Relaxed structures from a DFT study of the aqueous equilibrium [Ga(C3H3O4)(H2O)5]²⁺ ⇌ [Ga(C3H2O4)(H2O)4]⁺ + H2O + H⁺; ligand, in any protonation state: malonate

They can include metastable forms and fragments. Learned potentials proposed many of the starting structures.

A dissolved species (3 C, 1 Ga, 13 H and 9 O atoms, charge +2, singlet), relaxed in B3LYP-D4 in a continuum of water:
26
pbc="F F F"
Ga -0.83 -0.631 -0.747
O 0.325 -0.616 0.801
C 1.605 -0.436 0.819
O 2.377 -0.792 -0.083
C 2.113 0.325 2.025
C 1.709 1.781 1.952
O 2.18 2.48 2.973
O 1.036 2.288 1.066
H 1.685 -0.095 2.949
H 3.208 0.269 2.099
O -2.12 -0.465 -2.285
O -0.42 1.324 -1.027
O -2.366 -0.229 0.498
O -1.342 -2.568 -0.528
O 0.641 -1.231 -1.955
H 1.908 3.416 2.896
H -1.865 0.139 -3.006
H -2.396 -1.299 -2.706
H 0.102 1.717 -0.276
H -1.18 1.91 -1.184
H -3.121 0.253 0.115
H -2.118 0.241 1.314
H -2.264 -2.759 -0.283
H -1.111 -3.169 -1.258
H 1.484 -1.149 -1.405
H 0.761 -0.704 -2.764

A dissolved species (3 C, 1 Ga, 11 H and 8 O atoms, charge +2, singlet), relaxed in B3LYP-D4 in a continuum of water:
23
pbc="F F F"
Ga 0.719 0.223 0.09
O -0.503 0.225 1.555
C -1.761 -0.096 1.591
O -2.43 -0.016 2.615
C -2.418 -0.65 0.324
C -1.957 -0.082 -0.979
O -0.785 0.249 -1.23
O -2.882 0.021 -1.889
H -2.164 -1.726 0.286
H -3.508 -0.575 0.402
O 2.308 0.259 1.316
O 1.924 0.262 -1.512
O 0.748 2.235 0.05
O 0.774 -1.796 0.054
H -2.514 0.359 -2.732
H 2.929 1.003 1.216
H 2.844 -0.552 1.372
H 2.835 -0.052 -1.37
H 1.599 -0.173 -2.321
H 0.508 2.674 0.885
H 1.558 2.667 -0.275
H 1.55 -2.217 -0.356
H 0.625 -2.242 0.907

A dissolved species (3 C, 1 Ga, 13 H and 9 O atoms, charge +2, singlet), relaxed in B3LYP-D4 in a continuum of water:
26
pbc="F F F"
Ga -0.817 -0.516 -0.803
O 0.267 -0.648 0.791
C 1.542 -0.446 0.867
O 2.348 -0.716 -0.035
C 1.996 0.222 2.146
C 1.551 1.668 2.186
O 1.924 2.274 3.303
O 0.93 2.245 1.305
H 1.562 -0.29 3.019
H 3.091 0.194 2.243
O -2.05 -0.264 -2.377
O -0.372 1.443 -0.94
O -2.365 -0.019 0.385
O -1.416 -2.443 -0.701
O 0.681 -1.107 -1.986
H 1.632 3.207 3.294
H -1.949 0.549 -2.903
H -2.097 -1.004 -3.009
H 0.147 1.697 -1.722
H 0.127 1.773 -0.143
H -2.345 -0.387 1.286
H -3.257 -0.187 0.032
H -1.08 -3.034 -1.398
H -2.375 -2.602 -0.637
H 0.821 -0.577 -2.79
H 1.508 -1.031 -1.413

A dissolved species (3 C, 1 Ga, 13 H and 9 O atoms, charge +2, singlet), relaxed in B3LYP-D4 in a continuum of water:
26
pbc="F F F"
Ga -1.159 0.044 0.498
O 0.047 0.276 -0.993
C 1 1.145 -1.1
O 0.971 2.282 -0.607
C 2.222 0.644 -1.839
C 2.955 -0.408 -1.034
O 4.052 -0.827 -1.649
O 2.613 -0.838 0.058
H 1.924 0.184 -2.795
H 2.919 1.465 -2.058
O -1.453 -1.884 -0.043
O -2.367 -0.227 2.08
O -0.986 1.951 1.068
O 0.408 -0.527 1.618
O -2.737 0.536 -0.659
H 4.505 -1.501 -1.105
H 1.232 -0.69 1.085
H -2.375 -2.19 -0.113
H -0.973 -2.558 0.47
H -2.963 0.507 2.316
H -2.904 -1.04 2.089
H -0.739 2.087 1.999
H -0.241 2.325 0.501
H 0.286 -1.282 2.219
H -2.63 0.346 -1.609
H -3.606 0.181 -0.4

A dissolved species with 12 outer waters (3 C, 1 Ga, 37 H and 21 O atoms, charge +2, singlet), relaxed in B3LYP-D4 in a continuum of water:
62
pbc="F F F"
Ga 0.859 -0.489 -0.266
O 1.771 -0.318 1.475
C 3.012 -0.046 1.694
O 3.954 -0.407 0.97
C 3.25 0.808 2.926
C 2.442 2.086 2.855
O 2.145 2.599 4.019
O 2.11 2.607 1.786
H 2.966 0.248 3.829
H 4.313 1.079 3.013
O 0.04 -0.467 -2.052
O 1.557 1.394 -0.665
O -0.774 0.275 0.617
O 0.219 -2.313 0.219
O 2.491 -1.346 -1.029
H 1.603 3.47 3.94
H -0.709 0.137 -2.308
H 0.115 -1.218 -2.706
H 1.846 1.851 0.159
H 0.891 2.007 -1.079
H -1.643 0.112 0.149
H -0.745 1.243 0.873
H -0.404 -2.321 0.994
H -0.176 -2.894 -0.502
H 3.264 -1.082 -0.464
H 2.71 -1.272 -2.005
O -0.853 -3.814 -1.654
H -1.803 -3.527 -1.617
H -0.833 -4.783 -1.466
O -0.631 2.856 1.245
H -1.173 3.25 1.967
H 0.3 2.952 1.535
O -0.385 3.112 -1.431
H -0.614 3.226 -0.476
H -0.159 3.991 -1.77
O -3.053 -0.185 -0.676
H -2.849 0.383 -1.459
H -3.84 0.2 -0.262
O 0.308 -2.533 -3.69
H -0.258 -2.538 -4.477
H -0.11 -3.16 -3.04
O -1.875 4.054 3.395
H -2.5 4.782 3.24
H -2.303 3.489 4.058
O -0.679 -6.505 -1.146
H -1.411 -7.027 -1.512
H -0.685 -6.711 -0.197
O 0.747 4.762 3.983
H 1.02 5.375 3.283
H -0.199 4.554 3.79
O 2.878 -1.451 -3.632
H 2.849 -0.603 -4.102
H 2.007 -1.872 -3.806
O -3.367 -2.835 -1.419
H -3.91 -2.85 -2.222
H -3.285 -1.88 -1.181
O -1.904 1.251 -2.642
H -2.137 1.43 -3.566
H -1.446 2.059 -2.295
O -1.339 -1.947 2.375
H -2.262 -2.24 2.315
H -1.355 -1.008 2.11
